Relaxed structures: amorphous Zr50Bi25Pb15Ti10 oxide

A learned potential made each cell by melting and quenching, and DFT then relaxed it at 0 K.

A cell of the glass, with its volume free (Bi10O64Pb5Ti4Zr18), relaxed in r2SCAN+rVV10:
101
Lattice="11.333 0 0 0 11.333 0 0 0 11.333" pbc="T T T"
Pb 6.064 2.118 0.096
O 10.383 2.51 0.502
O 5.072 4.618 0.782
Bi 2.935 5.17 0.908
O 2.434 0.841 1.104
O 7.743 4.124 1.07
O 4.78 9.519 1.38
O 0.61 6.961 1.568
O 6.181 7.293 1.642
Bi 2.132 8.572 1.581
Zr 4.106 0.114 2.031
Pb 0.266 0.669 2.069
Zr 6.521 5.348 2.132
O 5.647 1.367 2.313
O 0.592 9.735 2.547
Pb 9.094 9.273 2.558
Bi 8.608 2.119 2.816
O 2.731 4.133 2.823
O 3.414 6.969 2.785
O 9.383 0.132 3.026
Zr 5.174 8.378 3.176
O 6.918 9.411 3.329
O 3.463 9.852 3.433
O 5.564 4.09 3.512
O 8.168 5.434 3.481
O 3.487 1.12 3.935
O 10.26 3.125 3.909
Bi 10.512 5.243 3.957
O 5.662 6.487 4.033
Zr 3.835 5.349 4.112
Zr 5.41 2.174 4.403
Bi 1.762 2.774 4.425
O 7.475 1.993 4.564
O 10.062 8.818 4.679
Bi 0.829 8.98 4.713
O 1.198 4.932 4.95
O 5.486 0.174 5.061
O 3.638 3.502 5.223
O 5.069 8.958 5.252
Bi 7.272 5.639 5.369
Bi 7.066 10.068 5.428
Zr 3.697 10.628 5.404
O 1.413 10.875 5.722
O 3.461 6.377 5.79
O 7.726 7.674 5.78
O 9.565 5.634 5.885
Bi 9.567 1.152 6.151
O 0.343 7.51 6.363
O 5.604 2.671 6.479
O 1.774 2.22 6.704
Zr 9.552 7.983 6.724
Zr 1.713 6.07 6.77
O 8.944 3.076 6.975
O 3.671 0.602 7.087
O 9.242 9.902 7.072
Pb 4.953 7.824 7.21
O 3.243 9.447 7.218
O 7.885 0.671 7.303
Zr 3.72 2.735 7.256
O 0.526 4.686 7.616
O 6.014 9.978 7.595
Zr 1.446 0.372 7.667
Zr 9.877 4.69 7.816
O 10.85 1.053 7.88
O 2.987 4.396 8.149
Bi 7.129 2.445 8.204
O 10.04 6.679 8.359
O 2.438 7.074 8.35
O 8.063 8.125 8.436
O 0.596 9.846 8.578
Zr 7.802 10.24 8.727
Zr 4.695 11.14 8.834
Zr 2.454 8.837 9.115
O 4.164 1.978 9.173
O 8.361 4.974 9.241
O 6.489 0.575 9.344
Zr 1.401 3.923 9.378
O 2.629 11.146 9.406
O 10.658 3.578 9.456
O 1.25 1.823 9.556
Ti 8.622 6.953 9.724
O 4.367 9.268 9.732
O 9.516 10.9 9.68
Pb 5.279 5.317 9.865
Zr 10.455 1.423 10.012
O 8.542 2.225 10.018
Ti 10.941 9.775 10.148
O 1.052 5.567 10.521
O 6.922 6.778 10.471
O 7.057 9.545 10.499
O 9.933 8.257 10.588
Ti 2.857 1.405 10.67
O 4.101 6.914 10.85
O 1.134 8.512 10.753
O 2.715 3.303 10.979
Zr 9.181 3.962 11.031
O 4.486 0.491 11.219
Ti 11.325 6.885 11.218
Zr 5.651 8.365 11.194
O 0.055 11.197 11.234
O 9.745 5.919 11.284

A cell of the glass, with its volume free (Bi8O64Pb6Ti4Zr19), relaxed in r2SCAN+rVV10:
101
Lattice="11.261 0 0 0 11.261 0 0 0 11.261" pbc="T T T"
O 4.926 2.818 0.041
Zr 4.583 0.908 0.139
Pb 5.043 7.733 0.126
Bi 1.462 6.666 0.195
Ti 1.444 0.264 0.277
O 2.413 4.706 0.341
O 10.137 7.458 0.308
Bi 6.729 4.247 0.364
Zr 7.755 10.979 0.368
O 8.441 5.648 0.602
O 7.114 8.842 0.634
Zr 0.972 3.305 0.745
Ti 10.383 9.138 0.817
O 0.146 1.323 1.166
O 0.813 9.879 1.204
O 2.998 0.174 1.3
O 11.07 4.907 1.325
O 6.082 0.599 1.541
O 6.145 6.215 1.581
Zr 8.099 7.336 1.653
O 4.119 8.907 1.88
O 8.764 0.596 2.07
O 9.178 9.163 2.183
O 1.775 3.034 2.636
Zr 2.423 9.684 2.726
Bi 7.611 2.237 2.935
O 1.619 7.875 2.867
Zr 10.617 1.005 3.057
O 9.775 2.885 3.13
O 5.329 4.037 3.056
O 9.661 6.882 3.116
Pb 5.881 9.853 3.057
Bi 3.015 4.919 3.193
O 7.986 4.692 3.273
Zr 10.286 4.993 3.26
Ti 6.378 5.475 3.372
O 1.342 0.343 3.485
O 7.135 7.478 3.564
Bi 3.131 1.552 3.844
O 0.935 5.488 3.882
O 3.978 10.623 4.009
O 10.366 10.44 4.114
Zr 9.412 8.579 4.347
O 3.443 6.61 4.72
Zr 1.545 7.313 4.826
O 1.881 9.482 4.812
O 8.018 1.512 4.971
O 3.215 3.71 5.02
O 10.922 1.61 5.177
O 5.929 5.679 5.179
O 7.779 9.554 5.209
O 10.158 4.724 5.355
O 11.003 8.043 5.504
Zr 0.512 11.031 5.582
Pb 5.645 3.371 5.731
Zr 6.692 7.541 5.709
O 2.612 0.78 5.853
O 8.661 7.255 5.905
O 5.195 8.911 5.987
Zr 3.499 9.996 6.044
Zr 9.253 3.009 6.067
Bi 1.207 3.635 6.189
Zr 8.066 11.144 6.426
O 1.399 5.77 6.58
O 7.779 4.208 6.671
O 2.554 8.172 6.846
O 10.066 10.659 6.782
Pb 3.684 6.18 6.93
Bi 10.333 6.428 7.042
O 6.152 0.155 7.168
O 1.343 10.624 7.385
O 8.491 1.658 7.582
O 6.37 6.883 7.598
O 10.458 3.348 7.656
O 2.102 2.745 7.95
O 5.55 3.672 7.975
O 3.643 10.257 8.099
O 8.227 10.123 8.34
Zr 7.109 5.18 8.392
Zr 2.353 0.855 8.539
Pb 5.854 9.432 8.551
O 11.122 8.767 8.736
Zr 1.907 8.933 8.654
Ti 10.048 10.246 8.669
Bi 6.386 1.63 8.783
O 8.906 6.143 8.829
O 10.869 0.607 9.16
O 4.167 1.326 9.285
Zr 9.69 2.242 9.287
Pb 3.64 3.924 9.585
O 8.185 3.852 9.765
O 0.39 5.969 9.809
O 2.73 7.647 9.922
O 1.896 10.586 10.018
O 5.892 5.412 10.111
O 5.998 11.03 10.397
O 8.267 1.226 10.456
O 10.736 3.421 10.53
Zr 9.871 5.351 10.459
O 2.02 1.852 10.69
O 9.563 10.129 10.821

A cell of the glass, with its volume free (Bi10O65Pb6Ti3Zr19), relaxed in r2SCAN+rVV10:
103
Lattice="11.6597 0 0 0 11.6597 0 0 0 11.6597" pbc="T T T"
O 10.224 4.886 0.132
O 4.955 4.819 0.291
O 1.338 6.471 0.306
O 4.12 7.792 0.423
Pb 8.196 9.765 0.384
Bi 10.102 1.581 0.48
O 0.364 2.461 0.479
O 7.363 7.512 0.589
O 10.245 7.75 0.642
Zr 0.522 4.455 0.676
O 2.57 4.288 0.814
Zr 8.909 6.24 0.972
O 7.331 4.71 1.104
Pb 5.307 0.481 1.483
O 11.132 11.56 1.476
O 4.553 2.717 1.893
O 6.229 9.813 1.871
Bi 5.621 7.768 2.041
Ti 5.775 4.177 2.052
O 7.531 0.747 2.215
O 9.873 2.794 2.385
O 0.5 4.574 2.716
Bi 0.95 0.69 2.794
O 8.744 9.684 2.809
O 2.342 10.779 2.776
O 9.327 5.919 2.895
O 4.748 5.378 2.976
Bi 10.779 9.509 2.963
Pb 2.666 3.885 3.312
O 6.763 3.383 3.407
Zr 8.32 2.206 3.5
Zr 7.223 10.745 3.537
O 5.217 11.347 3.734
Zr 10.45 4.63 3.8
Pb 1.629 7.642 3.804
O 3.823 8.263 3.757
O 11.351 11.285 4.138
Zr 3.52 10.332 4.431
O 8.092 0.636 4.792
O 6.249 7.414 4.787
O 9.466 3.252 4.94
O 2.486 5.817 4.885
Zr 4.634 6.279 4.912
O 10.667 8.902 5.038
Pb 5.062 2.132 5.227
O 11.379 5.664 5.246
O 3.029 0.538 5.286
O 7.322 9.83 5.327
O 1.797 9.457 5.372
O 1.319 3.174 5.502
O 5.211 4.575 5.707
Ti 1.132 4.876 6.112
Zr 0.029 10.267 6.082
O 4.531 9.865 6.236
Zr 6.167 8.522 6.5
O 0.279 0.619 6.63
Zr 7.779 11.395 6.624
Zr 2.127 1.536 6.756
O 4.495 7.17 6.809
O 6.011 0.861 6.859
Pb 10.396 2.378 6.905
O 3.76 2.707 7.145
O 9.642 10.546 7.172
O 2.326 5.253 7.541
O 0.052 4.29 7.598
Bi 4.68 4.607 7.844
Bi 2.75 8.138 7.835
Bi 9.954 8.093 7.755
O 0.192 9.119 7.817
O 6.687 10.182 7.799
O 7.313 7.539 7.869
Zr 4.801 11.206 7.909
O 2.758 0.046 8.151
O 8.488 1.018 8.153
O 1.418 2.236 8.7
O 6.361 3.522 8.836
Ti 1.551 4.045 8.842
O 4.247 9.311 8.877
Zr 9.549 11.141 9.226
O 10.827 6.786 9.354
O 5.418 0.32 9.633
Zr 7.028 1.635 9.619
Bi 9.972 4.749 9.636
O 9.244 9.133 9.558
O 2.624 7.094 9.683
Zr 1.611 0.335 9.898
O 3.263 4.182 9.911
O 5.575 6.203 9.947
Zr 6.991 7.585 9.851
O 11.197 0.269 9.981
O 0.517 4.499 10.207
O 8.229 5.941 10.39
O 8.328 3.097 10.464
O 2.004 10.165 10.458
O 8.259 0.219 10.57
O 6.333 9.275 10.609
Zr 6.674 4.481 10.72
Bi 0.2 7.974 10.867
Bi 4.203 9.807 10.974
O 2.854 1.215 11.203
O 5.819 2.516 11.189
Zr 3.32 6.08 11.217
Zr 3.829 2.916 11.503

A cell of the glass, with its volume free (Bi10O64Pb5Ti4Zr18), relaxed in r2SCAN+rVV10:
101
Lattice="11.6386 0 0 0 11.6386 0 0 0 11.6386" pbc="T T T"
O 1.353 2.306 0.002
O 6.043 3.652 0.061
O 3.429 3.733 0.508
O 5.905 1.098 0.837
O 10.012 2.136 0.78
O 5.94 6.884 1.033
Zr 4.335 5.479 1.205
O 4.541 9.851 1.416
Pb 8.449 0.584 1.49
O 2.712 0.469 1.557
O 2.908 6.788 1.635
Ti 5.915 2.939 1.709
Bi 0.811 11.183 1.71
Zr 2.187 2.625 1.924
O 0.72 4.104 1.897
Pb 6.878 8.741 1.864
Zr 4.636 0.103 2.242
O 7.607 2.582 2.3
O 0.46 1.395 2.592
O 4.331 2.219 2.586
O 5.645 4.55 2.599
O 0.076 7.253 2.632
Zr 1.386 5.797 2.768
Pb 10.54 3.005 2.862
O 3.118 4.501 2.954
O 1.693 9.622 3.299
Bi 3.641 8.708 3.355
O 6.314 0.489 3.53
O 7.692 7.131 3.491
O 9.173 1.001 3.697
O 4.201 10.725 3.993
O 10.313 9.556 4.085
O 2.375 2.291 4.198
Ti 3.768 3.29 4.245
O 2.282 7.09 4.292
Zr 0.305 8.357 4.27
Zr 7.385 2.114 4.404
O 7.983 4.024 4.687
O 0.729 5.086 4.673
Bi 6.566 5.586 4.658
O 7.8 10.043 4.751
Zr 8.701 8.114 4.919
O 5.414 2.649 5.147
O 10.408 7.047 5.073
Bi 9.52 11.251 5.319
Bi 5.9 10.905 5.417
O 5.338 8.528 5.497
O 3.454 4.33 5.857
O 7.761 0.962 6.015
Zr 2.112 5.908 5.956
O 7.757 6.78 6.146
Bi 10.55 5.231 6.223
O 1.018 8.213 6.241
O 9.399 9.151 6.71
O 6.202 4.722 6.982
Bi 1.352 1.452 7.142
Zr 4.943 3.233 7.148
O 3.38 7.034 7.171
Ti 4.979 8.375 7.236
O 3.448 1.354 7.285
O 3.585 9.677 7.331
O 0.75 5.5 7.422
O 0.902 11.047 7.75
O 8.779 4.147 7.788
O 6.188 9.708 7.806
O 9.821 6.542 7.895
Zr 1.738 8.988 7.895
Zr 7.634 5.839 8.023
Bi 8.445 2.111 8.196
Ti 9.644 8.381 8.258
O 6.172 2.189 8.373
O 5.565 6.875 8.505
O 3.903 4.066 8.691
Bi 4.202 11.435 8.76
O 7.925 7.888 8.906
O 11.424 8.873 8.862
O 10.522 1.141 8.978
Zr 3.542 6.063 9.043
O 1.28 2.228 9.085
O 9.21 10.189 9.256
O 2.329 7.742 9.448
Zr 11.124 10.906 9.373
Zr 7.215 9.833 9.603
Pb 0.009 5.951 9.773
O 2.55 10.466 9.82
O 2.016 5.052 10.046
O 7.443 5.552 10.059
O 6.585 11.63 10.063
O 4.105 1.631 10.157
O 5.121 8.943 10.157
O 8.117 2.443 10.34
Zr 2.7 3.134 10.271
O 10.659 3.973 10.295
Zr 6.103 1.9 10.516
Zr 6.303 7.119 10.625
Zr 11.203 2.115 10.735
O 4.41 6.223 10.844
Bi 3.268 8.938 11.166
O 11.492 11.538 11.189
O 7.469 8.725 11.323
Pb 8.687 4.268 11.566

A cell of the glass, with its volume free (Bi8O64Pb6Ti4Zr19), relaxed in r2SCAN+rVV10:
101
Lattice="11.343 0 0 0 11.343 0 0 0 11.343" pbc="T T T"
O 0.009 9.912 0.021
O 4.037 3.906 0.112
O 1.211 7.496 0.209
O 8.797 8.936 0.204
O 2.64 10.518 0.414
O 4.081 1.53 0.915
O 7.248 5.99 0.894
Pb 9.415 10.743 1.331
Pb 4.714 10.875 1.378
Pb 5.32 6.921 1.549
Ti 1.292 9.838 1.48
O 1.896 2.698 1.849
O 5.893 2.979 1.794
O 0 5.308 2.018
O 2.927 5.556 2.015
Bi 9.11 6.344 1.971
O 11.14 8.466 2.13
Zr 3.899 3.717 2.18
O 8.801 4.133 2.157
Zr 1.354 6.797 2.189
O 0.859 11.192 2.586
O 2.32 8.743 2.651
Bi 10.853 3.374 2.779
Zr 7.131 3.784 3.211
O 5.333 5.106 3.151
O 7.016 7.548 3.158
O 9.097 9.845 3.37
O 3.684 11.024 3.381
Zr 2.203 1.21 3.618
O 3.656 2.611 3.856
O 4.454 7.783 4.028
O 0.857 6.971 4.216
Bi 11.017 9.107 4.236
Ti 7.841 8.744 4.258
O 7.458 2.324 4.398
O 0.827 2.411 4.512
O 10.355 4.468 4.505
Zr 3.356 9.285 4.465
O 9.494 7.567 4.62
O 6.66 10.014 4.637
Zr 5.835 6.445 4.757
O 7.322 5.036 4.903
Pb 5.588 1.045 4.965
Pb 2.617 4.782 5.366
Zr 10.752 6.11 5.442
O 2.106 0.329 5.529
O 7.001 7.736 5.845
O 4.5 10.061 6.084
O 4.566 5.947 6.218
O 2.273 8.964 6.2
O 10.295 0.707 6.285
Zr 0.654 1.808 6.477
O 11.104 8.148 6.532
O 5.589 3.274 6.68
Bi 7.713 3.845 6.742
O 8.599 9.58 6.668
O 6.745 0.278 6.819
O 2.523 3.086 6.82
Zr 6.351 9.504 6.757
O 1.031 5.785 6.867
O 9.621 5.942 7.181
O 4.23 1.112 7.332
Zr 2.938 10.814 7.349
Zr 8.776 0.186 7.412
O 11.035 3.304 7.365
Zr 1.463 7.738 7.626
Ti 4.135 3.002 7.722
Zr 9.458 8.005 7.676
O 1.378 0.685 8.143
O 6.936 5.24 8.182
Zr 5.159 6.274 8.198
O 5.672 8.236 8.192
O 7.716 1.88 8.431
Zr 11.045 4.84 8.57
O 3.114 7.071 8.63
O 3.929 4.632 8.7
Zr 5.822 0.676 8.76
O 1.781 9.538 8.814
O 7.247 10.339 8.793
O 11.309 6.97 9.01
O 10.318 9.302 9.039
O 4.356 10.579 8.969
O 9.808 0.554 9.101
O 8.274 7.444 9.298
O 4.749 2.3 9.468
O 9.313 4.211 9.481
Zr 0.202 11.011 9.561
O 1.168 4.267 9.915
O 5.761 6.439 10.193
Pb 3.497 8.88 10.21
Bi 8.727 2.244 10.267
Zr 7.691 5.536 10.259
Bi 6.975 8.813 10.263
Bi 2.851 5.483 10.413
O 6.992 3.626 10.709
Zr 10.658 7.984 10.743
O 6.464 0.96 10.814
O 0.267 1.134 10.944
Bi 2.135 2.122 11.101
Ti 5.542 2.552 11.235
O 9.646 6.267 11.228

A cell of the glass, with its volume free (Bi10O65Pb6Ti3Zr19), relaxed in r2SCAN+rVV10:
103
Lattice="11.4652 0 0 0 11.4652 0 0 0 11.4652" pbc="T T T"
Bi 2.492 6.99 0.076
Bi 11.222 9.546 0.621
O 5.551 2.835 0.733
Bi 11.327 4.375 0.661
Zr 7.849 10.405 0.928
O 9.268 3.779 1.001
O 1.871 3.519 1.153
O 8.89 8.648 1.168
O 6.104 8.841 1.282
Zr 2.733 10.864 1.344
O 8.797 0.622 1.519
O 2.394 8.608 1.464
O 3.335 1.372 1.642
O 7.107 5.334 1.699
O 6.136 11.402 1.746
Zr 5.729 6.737 1.842
O 4.085 5.557 2.149
O 0.828 11.092 2.189
Zr 5.429 1.603 2.321
O 9.771 6.305 2.784
Zr 2.03 2.631 2.986
Bi 8.564 4.492 3.035
Zr 9.154 8.165 3.129
O 10.977 9.164 3.214
O 8.187 10.232 3.224
O 3.4 10.382 3.223
Ti 8.553 0.666 3.334
O 7.225 2.055 3.308
O 7.14 7.559 3.407
O 0.269 3.389 3.495
O 4.522 7.68 3.471
Bi 5.777 9.569 3.489
O 10.3 0.919 3.838
Bi 2.446 8.497 3.769
Ti 0.104 10.87 3.9
Zr 3.998 5.547 4.111
O 4.596 1.064 4.155
O 3.245 3.67 4.154
O 1.537 1.103 4.265
O 5.855 5.424 4.744
O 1.403 10.194 5.115
O 2.531 6.431 5.19
Zr 3.18 0.046 5.326
O 7.841 0.34 5.298
Zr 11.223 2.404 5.257
O 8.614 5.465 5.319
O 9.061 8.027 5.362
O 6.782 9.044 5.524
O 3.957 9.537 5.537
O 10.419 10.446 5.457
O 9.37 2.99 5.573
Bi 10.709 6.445 5.608
Zr 7.046 6.851 5.571
Bi 6.293 1.804 5.684
Zr 8.559 10.07 6.091
O 0.634 3.913 6.4
O 2.997 1.787 6.53
O 5.16 0.172 6.68
O 0.349 1.018 6.669
Pb 2.847 4.046 6.681
O 0.149 8.021 6.867
O 5.408 7.393 6.959
Zr 5.361 9.43 6.996
Zr 8.612 4.113 7.096
Zr 0.241 10.351 7.111
Pb 2.563 7.554 7.216
O 7.448 5.886 7.42
O 2.34 10.85 7.424
O 7.065 2.935 7.474
O 10.299 5.635 7.578
O 7.22 10.161 7.756
O 9.72 10.201 7.882
Ti 1.917 1.326 7.978
O 9.95 3.017 8.335
O 1.428 5.977 8.524
O 1.843 3.075 8.609
Zr 0.131 4.233 8.631
O 0.902 9.17 8.843
Bi 5.967 6.05 8.889
O 4.647 9.929 8.865
O 0.512 0.32 8.979
Pb 5.475 0.614 8.989
Zr 11.342 7.342 8.992
Zr 8.36 9.471 9.327
O 3.162 0.871 9.386
O 9.433 7.801 9.4
Zr 2.529 10.279 9.549
O 6.713 7.95 9.583
Bi 10.299 1.306 9.771
O 7.424 4.949 10.048
O 3.231 8.302 10.063
O 10.863 5.442 10.153
O 0.046 2.9 10.555
O 6.866 10.331 10.587
Zr 5.228 8.922 10.79
O 9.453 10.481 10.792
O 0.435 7.71 11.022
Pb 3.397 2.847 11.114
Pb 7.529 2.996 11.108
Pb 8.788 6.352 11.219
O 1.424 10.682 11.203
O 4.016 10.52 11.3
O 4.929 6.951 11.437
